Relaxed surfaces of Y5Si3N9 (Cmce)

Miller indices refer to the conventional cell with roughly a = 10.4 Å, b = 11.0 Å, c = 15.4 Å. A slab's termination, or an adsorbate's site, needn't be the most stable one. Unless it was free, the lattice is the bulk crystal's, which may come from another functional.

A (110) slab (36 N, 12 Si and 20 Y atoms), relaxed in RPBE with the first 24 atoms held:
68
Lattice="7.6045 0 0 0 15.4884 0 0 0 23.1497" pbc="T T F"
Y 4.014 13.451 10.16
N 6.527 14.617 10.697
N 6.426 4.639 10.793
N 5.956 1.869 11.239
N 1.95 13.135 11.157
Y 1.511 0 11.271
Si 2.108 3.872 11.281
N 3.795 0.02 11.367
N 3.822 3.701 11.443
N 2.224 10.097 11.447
Si 5.655 7.982 11.524
Si 5.698 11.21 11.483
Si 5.547 0.237 11.626
N 1.374 2.353 11.703
Si 5.504 3.466 11.667
N 7.38 11.445 11.707
N 7.407 7.764 11.782
Y 2.087 7.744 11.879
N 5.246 9.614 11.911
Si 1.489 11.616 11.868
N 1.648 5.391 11.992
N 4.776 12.383 12.357
N 4.675 6.873 12.453
Y 7.188 5.707 12.99
N 3.813 10.914 7.573
N 6.003 13.154 7.668
Y 6.048 0.001 7.821
Si 2.273 11.603 7.792
N 1.964 13.243 7.864
Si 5.189 11.784 8.08
Si 2.184 14.912 8.112
N 5.763 2.106 8.273
N 3.754 15.397 8.411
N 1.081 10.702 8.515
N 0.772 0.189 8.648
Y 3.953 1.991 9.39
Y 0.061 12.959 9.388
N 1.831 4.056 9.515
Y 3.653 9.367 9.546
Y 7.521 2.545 9.576
N 2.362 7.462 9.727
N 5.497 11.32 9.711
Y 0.61 5.893 9.806
N 5.476 7.82 9.766
Y 0.063 9.492 10.012
Y 4.253 5.932 10.169
Y 6.949 13.677 12.981
Y 3.534 1.748 13.138
Y 2.988 13.637 13.343
N 5.726 0.075 13.383
N 5.705 3.576 13.438
N 1.235 15.206 13.423
Y 7.549 1.623 13.604
Y 3.681 10.289 13.573
N 1.766 11.801 13.635
Y 3.536 5.215 13.762
Y 7.249 9.735 13.76
N 2.826 7.933 14.502
N 2.516 2.958 14.635
N 7.448 7.653 14.739
N 5.439 9.85 14.877
Si 1.414 7.168 15.038
Si 6.013 4.04 15.07
N 1.634 5.499 15.286
Y 5.154 7.745 15.329
Si 1.325 3.859 15.357
N 5.199 5.41 15.481
N 7.389 3.169 15.576

A (110) slab with H added as an adsorbate (1 H, 36 N, 12 Si and 20 Y atoms), relaxed in RPBE with the first 43 atoms held:
69
Lattice="7.6045 0 0 0 15.4884 0 0 0 23.1497" pbc="T T F"
N 3.813 10.914 6.323
N 6.003 13.154 6.418
Si 2.273 11.603 6.542
Y 6.048 0.001 6.571
N 1.964 13.243 6.614
Si 5.189 11.784 6.83
Si 2.184 14.912 6.862
N 5.763 2.106 7.023
N 3.754 15.397 7.161
N 1.081 10.702 7.265
N 0.772 0.189 7.398
Y 3.953 1.991 8.14
Y 0.061 12.959 8.138
Y 7.521 2.545 8.326
N 1.831 4.056 8.265
Y 3.653 9.367 8.296
N 2.362 7.462 8.477
N 5.476 7.82 8.516
N 5.497 11.32 8.461
Y 0.61 5.893 8.556
Y 0.063 9.492 8.762
Y 4.253 5.932 8.919
Y 4.014 13.451 8.91
N 6.527 14.617 9.447
N 6.426 4.639 9.543
N 1.95 13.135 9.907
Y 1.511 0 10.021
N 5.956 1.869 9.989
Si 2.108 3.872 10.031
N 3.795 0.02 10.117
N 3.822 3.701 10.193
N 2.224 10.097 10.197
Si 5.698 11.21 10.233
Si 5.655 7.982 10.274
Si 5.547 0.237 10.376
Si 5.504 3.466 10.417
N 1.374 2.353 10.453
N 7.407 7.764 10.532
N 7.38 11.445 10.457
Y 2.087 7.744 10.629
Si 1.489 11.616 10.618
N 1.648 5.391 10.742
N 5.246 9.614 10.661
N 4.712 6.763 11.079
N 4.759 12.367 11.116
Y 7.102 5.864 11.724
Y 6.945 13.701 11.739
Y 3.542 1.787 11.896
N 5.719 0.07 12.135
Y 2.993 13.649 12.082
N 5.654 3.529 12.194
N 1.221 15.188 12.173
Y 7.545 1.65 12.343
Y 3.6 10.289 12.289
N 1.755 11.762 12.393
Y 3.476 5.229 12.461
Y 7.339 9.771 12.479
N 2.824 8.015 13.119
N 2.502 3.012 13.37
N 7.422 7.787 13.53
N 5.458 10.066 13.694
Si 6.02 4.066 13.774
N 1.54 5.573 13.883
Si 1.432 7.306 13.93
Si 1.284 3.931 14.043
N 5.25 5.485 14.134
Y 5.183 7.721 14.113
N 7.373 3.195 14.326
H 5.548 10.549 14.602

A (110) slab with H added as an adsorbate (1 H, 36 N, 12 Si and 20 Y atoms, net moment 1 μB), relaxed in RPBE with the first 43 atoms held:
69
Lattice="7.6045 0 0 0 15.4884 0 0 0 23.1497" pbc="T T F"
N 3.813 10.914 6.323
N 6.003 13.154 6.418
Si 2.273 11.603 6.542
Y 6.048 0.001 6.571
N 1.964 13.243 6.614
Si 5.189 11.784 6.83
Si 2.184 14.912 6.862
N 5.763 2.106 7.023
N 3.754 15.397 7.161
N 1.081 10.702 7.265
N 0.772 0.189 7.398
Y 3.953 1.991 8.14
Y 0.061 12.959 8.138
Y 7.521 2.545 8.326
N 1.831 4.056 8.265
Y 3.653 9.367 8.296
N 2.362 7.462 8.477
N 5.476 7.82 8.516
N 5.497 11.32 8.461
Y 0.61 5.893 8.556
Y 0.063 9.492 8.762
Y 4.253 5.932 8.919
Y 4.014 13.451 8.91
N 6.527 14.617 9.447
N 6.426 4.639 9.543
N 1.95 13.135 9.907
Y 1.511 0 10.021
N 5.956 1.869 9.989
Si 2.108 3.872 10.031
N 3.795 0.02 10.117
N 3.822 3.701 10.193
N 2.224 10.097 10.197
Si 5.698 11.21 10.233
Si 5.655 7.982 10.274
Si 5.547 0.237 10.376
Si 5.504 3.466 10.417
N 1.374 2.353 10.453
N 7.407 7.764 10.532
N 7.38 11.445 10.457
Y 2.087 7.744 10.629
Si 1.489 11.616 10.618
N 1.648 5.391 10.742
N 5.246 9.614 10.661
N 4.724 6.79 11.149
N 4.763 12.38 11.105
Y 7.15 5.864 11.748
Y 6.943 13.693 11.734
Y 3.535 1.76 11.903
N 5.718 0.068 12.136
Y 2.998 13.65 12.079
N 5.635 3.527 12.198
N 1.234 15.199 12.175
Y 3.575 10.293 12.293
Y 7.554 1.653 12.353
Y 3.453 5.152 12.434
N 1.752 11.777 12.39
Y 7.384 9.736 12.484
N 2.695 8.122 13.071
N 2.455 2.991 13.352
N 7.345 7.708 13.447
N 5.466 10.046 13.666
Si 5.983 4.07 13.785
N 1.518 5.574 13.812
Y 5.114 7.673 13.894
Si 1.263 3.939 14.04
Si 1.375 7.326 13.962
N 5.153 5.45 14.164
N 7.349 3.216 14.33
H 5.567 10.478 14.597

A (110) slab with H added as an adsorbate (1 H, 36 N, 12 Si and 20 Y atoms, net moment 1 μB), relaxed in RPBE with the first 43 atoms held:
69
Lattice="7.6045 0 0 0 15.4884 0 0 0 23.1497" pbc="T T F"
N 3.813 10.914 6.323
N 6.003 13.154 6.418
Si 2.273 11.603 6.542
Y 6.048 0.001 6.571
N 1.964 13.243 6.614
Si 5.189 11.784 6.83
Si 2.184 14.912 6.862
N 5.763 2.106 7.023
N 3.754 15.397 7.161
N 1.081 10.702 7.265
N 0.772 0.189 7.398
Y 3.953 1.991 8.14
Y 0.061 12.959 8.138
Y 7.521 2.545 8.326
N 1.831 4.056 8.265
Y 3.653 9.367 8.296
N 2.362 7.462 8.477
N 5.476 7.82 8.516
N 5.497 11.32 8.461
Y 0.61 5.893 8.556
Y 0.063 9.492 8.762
Y 4.253 5.932 8.919
Y 4.014 13.451 8.91
N 6.527 14.617 9.447
N 6.426 4.639 9.543
N 1.95 13.135 9.907
Y 1.511 0 10.021
N 5.956 1.869 9.989
Si 2.108 3.872 10.031
N 3.795 0.02 10.117
N 3.822 3.701 10.193
N 2.224 10.097 10.197
Si 5.698 11.21 10.233
Si 5.655 7.982 10.274
Si 5.547 0.237 10.376
Si 5.504 3.466 10.417
N 1.374 2.353 10.453
N 7.407 7.764 10.532
N 7.38 11.445 10.457
Y 2.087 7.744 10.629
Si 1.489 11.616 10.618
N 1.648 5.391 10.742
N 5.246 9.614 10.661
N 4.687 6.764 11.016
N 4.769 12.374 11.121
Y 6.969 5.787 11.713
Y 6.952 13.707 11.752
Y 3.665 1.822 11.937
N 5.726 0.09 12.127
Y 2.973 13.628 12.098
N 5.642 3.468 12.178
N 1.213 15.181 12.169
Y 0.009 1.714 12.344
Y 3.695 10.248 12.336
N 1.752 11.772 12.393
Y 3.567 5.296 12.485
Y 7.355 9.79 12.511
N 2.943 8.01 13.187
N 2.592 3.112 13.288
N 5.507 9.877 13.618
N 7.601 7.833 13.667
N 5.51 5.601 13.771
Si 1.559 7.249 13.821
Si 5.912 3.937 13.888
Si 1.425 4.016 14.047
N 7.513 3.347 14.15
N 1.874 5.63 14.212
Y 5.353 7.809 14.263
H 5.029 3.126 14.789

A (110) slab with H added as an adsorbate (1 H, 36 N, 12 Si and 20 Y atoms, net moment 1 μB), relaxed in RPBE with the first 43 atoms held:
69
Lattice="7.6045 0 0 0 15.4884 0 0 0 23.1497" pbc="T T F"
N 3.813 10.914 6.323
N 6.003 13.154 6.418
Si 2.273 11.603 6.542
Y 6.048 0.001 6.571
N 1.964 13.243 6.614
Si 5.189 11.784 6.83
Si 2.184 14.912 6.862
N 5.763 2.106 7.023
N 3.754 15.397 7.161
N 1.081 10.702 7.265
N 0.772 0.189 7.398
Y 3.953 1.991 8.14
Y 0.061 12.959 8.138
Y 7.521 2.545 8.326
N 1.831 4.056 8.265
Y 3.653 9.367 8.296
N 2.362 7.462 8.477
N 5.476 7.82 8.516
N 5.497 11.32 8.461
Y 0.61 5.893 8.556
Y 0.063 9.492 8.762
Y 4.253 5.932 8.919
Y 4.014 13.451 8.91
N 6.527 14.617 9.447
N 6.426 4.639 9.543
N 1.95 13.135 9.907
Y 1.511 0 10.021
N 5.956 1.869 9.989
Si 2.108 3.872 10.031
N 3.795 0.02 10.117
N 3.822 3.701 10.193
N 2.224 10.097 10.197
Si 5.698 11.21 10.233
Si 5.655 7.982 10.274
Si 5.547 0.237 10.376
Si 5.504 3.466 10.417
N 1.374 2.353 10.453
N 7.407 7.764 10.532
N 7.38 11.445 10.457
Y 2.087 7.744 10.629
Si 1.489 11.616 10.618
N 1.648 5.391 10.742
N 5.246 9.614 10.661
N 4.686 6.749 10.973
N 4.796 12.401 11.109
Y 6.957 5.711 11.619
Y 6.924 13.737 11.687
Y 3.642 1.922 11.939
Y 3.225 13.816 12.002
N 5.644 0.024 12.14
N 5.703 3.494 12.171
N 1.23 15.141 12.173
Y 7.575 1.745 12.328
Y 3.752 10.075 12.411
N 1.866 11.707 12.428
Y 7.305 9.635 12.524
Y 3.594 5.456 12.559
N 2.836 7.946 12.988
H 1.312 12.249 13.109
N 2.663 3.182 13.362
N 5.505 9.722 13.665
N 5.651 5.751 13.757
Si 5.953 4.054 13.864
Si 1.585 7.309 13.92
N 7.53 3.358 14.138
Si 1.447 4.056 14.075
N 0.182 8.153 14.188
N 1.846 5.679 14.268
Y 5.689 7.812 14.667

A (110) slab (36 N, 12 Si and 20 Y atoms), relaxed in RPBE with the first 43 atoms held:
68
Lattice="7.6045 0 0 0 15.4884 0 0 0 23.1497" pbc="T T F"
N 3.813 10.914 6.323
N 6.003 13.154 6.418
Si 2.273 11.603 6.542
Y 6.048 0.001 6.571
N 1.964 13.243 6.614
Si 5.189 11.784 6.83
Si 2.184 14.912 6.862
N 5.763 2.106 7.023
N 3.754 15.397 7.161
N 1.081 10.702 7.265
N 0.772 0.189 7.398
Y 3.953 1.991 8.14
Y 0.061 12.959 8.138
Y 7.521 2.545 8.326
N 1.831 4.056 8.265
Y 3.653 9.367 8.296
N 2.362 7.462 8.477
N 5.476 7.82 8.516
N 5.497 11.32 8.461
Y 0.61 5.893 8.556
Y 0.063 9.492 8.762
Y 4.253 5.932 8.919
Y 4.014 13.451 8.91
N 6.527 14.617 9.447
N 6.426 4.639 9.543
N 1.95 13.135 9.907
Y 1.511 0 10.021
N 5.956 1.869 9.989
Si 2.108 3.872 10.031
N 3.795 0.02 10.117
N 3.822 3.701 10.193
N 2.224 10.097 10.197
Si 5.698 11.21 10.233
Si 5.655 7.982 10.274
Si 5.547 0.237 10.376
Si 5.504 3.466 10.417
N 1.374 2.353 10.453
N 7.407 7.764 10.532
N 7.38 11.445 10.457
Y 2.087 7.744 10.629
Si 1.489 11.616 10.618
N 1.648 5.391 10.742
N 5.246 9.614 10.661
N 4.732 6.753 11.084
N 4.771 12.367 11.13
Y 7.026 5.837 11.643
Y 6.949 13.69 11.739
Y 3.552 1.777 11.886
N 5.725 0.077 12.133
Y 2.984 13.643 12.094
N 5.678 3.54 12.188
N 1.224 15.202 12.173
Y 7.552 1.644 12.338
Y 3.687 10.296 12.327
N 1.76 11.794 12.389
Y 3.527 5.241 12.529
Y 7.261 9.778 12.529
N 2.884 7.901 13.208
N 2.544 3.013 13.378
N 7.498 7.726 13.533
N 5.447 9.879 13.645
Si 6.058 4.074 13.771
Si 1.453 7.175 13.787
Si 1.353 3.906 14.113
N 5.295 5.485 14.138
N 1.713 5.538 14.156
Y 5.205 7.798 14.189
N 7.418 3.206 14.303
